Relaxed surfaces of HgS (P3121)

Miller indices refer to the conventional cell with roughly a = 4.2 Å, c = 9.6 Å. A slab's termination, or an adsorbate's site, needn't be the most stable one. Unless it was free, the lattice is the bulk crystal's, which may come from another functional.

A (10-10) slab (12 Hg and 12 S atoms), relaxed in r2SCAN:
24
Lattice="4.2678 0 0 0 9.6414 0 0 0 28.7149" pbc="T T F"
S 1.118 4.858 7.028
Hg 2.686 3.335 7.909
S 4.111 1.66 8.774
Hg 1.145 6.388 8.798
Hg 2.628 0.063 9.668
S 1.137 8.048 10.47
S 3.264 4.83 10.779
Hg 0.53 3.191 11.55
S 2.006 1.597 12.5
Hg 3.193 6.436 12.516
Hg 0.534 0.002 13.449
S 3.254 8.04 14.256
S 1.12 4.815 14.459
Hg 2.668 3.212 15.266
S 4.14 1.617 16.215
Hg 1.059 6.419 16.199
Hg 2.664 0.023 17.165
S 1.13 8.025 17.936
S 3.27 4.807 18.245
Hg 0.494 3.151 19.047
S 1.977 1.553 19.941
Hg 3.279 6.467 19.917
Hg 0.552 9.521 20.806
S 3.252 7.997 21.687

A (11-20) slab (15 Hg and 15 S atoms), relaxed in r2SCAN with the first 12 atoms held:
30
Lattice="7.3921 0 0 0 9.6414 0 0 0 25.774" pbc="T T F"
Hg 4.636 0 10.832
Hg 2.756 6.428 10.832
Hg 0 3.214 11.338
S 1.743 1.607 11.417
S 5.649 4.821 11.417
S 3.696 8.035 12.302
Hg 0.94 0 12.966
Hg 6.452 6.428 12.966
Hg 3.696 3.214 13.472
S 5.439 1.607 13.55
S 1.953 4.821 13.55
S 0 8.035 14.436
S 1.739 1.641 7.161
Hg 0 3.214 7.239
S 5.653 4.786 7.161
Hg 0.825 0.097 8.676
Hg 6.567 6.33 8.676
Hg 3.696 3.214 9.155
S 5.418 1.581 9.273
S 1.974 4.847 9.273
S 0 8.035 10.09
Hg 2.81 6.474 15.013
Hg 4.582 9.595 15.013
S 1.699 1.586 15.731
Hg 0 3.214 15.672
S 5.693 4.841 15.731
S 3.696 8.035 16.545
Hg 6.522 6.505 17.188
Hg 0.87 9.564 17.188
S 0 8.035 18.723

A (10-12) slab (15 Hg and 15 S atoms), relaxed in r2SCAN:
30
Lattice="4.2678 0 0 0 12.149 0 0 0 27.0163" pbc="T T F"
S 3.49 5.301 6.47
Hg 0.58 7.126 7.112
S 2.065 8.874 7.631
Hg 0.661 10.755 7.892
S 3.361 0.354 8.076
Hg 0.287 3.964 8.062
S 1.285 2.968 9.947
Hg 3.291 0.56 10.425
Hg 2.612 4.84 10.574
S 4.151 6.641 10.699
Hg 2.698 8.506 10.836
S 1.121 10.243 11.154
S 3.239 0.819 12.787
Hg 0.53 2.561 13.192
S 1.985 4.429 13.508
Hg 1.07 10.503 13.508
Hg 0.53 6.297 13.825
S 3.239 8.038 14.23
S 1.121 10.764 15.862
Hg 2.698 0.352 16.18
S 4.151 2.217 16.317
Hg 2.612 4.017 16.443
Hg 3.291 8.298 16.592
S 1.285 5.89 17.07
S 3.361 8.504 18.94
Hg 0.287 4.894 18.954
Hg 0.661 10.251 19.125
S 2.065 12.133 19.385
Hg 0.58 1.732 19.904
S 3.49 3.556 20.547

A (01-11) slab (30 Hg and 30 S atoms), relaxed in r2SCAN with the first 30 atoms held:
60
Lattice="8.5356 0 0 -2.1339 10.3256 0 0 0 31.3957" pbc="T T F"
Hg 2.677 1.659 11.974
Hg 6.944 1.659 11.974
Hg -1.085 8.648 12.247
Hg 3.183 8.648 12.247
Hg 0.543 5.31 12.519
Hg 4.81 5.31 12.519
S 1.127 0.447 13.299
S 5.395 0.447 13.299
S 2.013 4.146 13.972
S 6.281 4.146 13.972
S 1.127 7.846 14.645
S 5.395 7.846 14.645
Hg 0.543 2.982 15.425
Hg 4.81 2.982 15.425
Hg 1.049 9.971 15.698
Hg 5.316 9.971 15.698
Hg 2.677 6.633 15.971
Hg 6.944 6.633 15.971
S 3.261 1.77 16.751
S 7.529 1.77 16.751
S -0.121 5.469 17.423
S 4.147 5.469 17.423
S -1.007 9.169 18.096
S 3.261 9.169 18.096
Hg 2.677 4.305 18.876
Hg 6.944 4.305 18.876
Hg 1.049 0.968 19.149
Hg 5.316 0.968 19.149
Hg 0.543 7.956 19.422
Hg 4.81 7.956 19.422
S 1.643 1.617 6.809
S 1.003 5.214 7.716
S 5.312 5.186 7.726
Hg -0.054 0.505 8.028
Hg 2.952 0.471 8.392
Hg 5.182 7.341 8.634
Hg 1.078 7.2 8.936
Hg 2.593 4.049 9.021
Hg 6.906 4.149 9.123
S 4.897 9.562 9.352
S 1.275 9.246 10.084
S 4.062 2.767 10.393
S -0.181 2.841 10.48
S -1.094 6.494 11.249
S 3.256 6.511 11.211
S 1.12 3.101 20.18
S 5.315 3.122 20.154
S 1.974 6.781 20.903
S 6.183 6.819 20.988
S 7.691 0.426 21.369
S 0.638 10.279 22.002
Hg 0.526 5.55 22.32
Hg 4.722 5.469 22.317
Hg 7.496 2.484 22.498
Hg 3.042 2.171 22.731
Hg 5.108 9.145 23.01
Hg 2.104 9.012 23.315
S 3.151 4.315 23.653
S 7.445 4.5 23.686
S 3.811 7.907 24.53
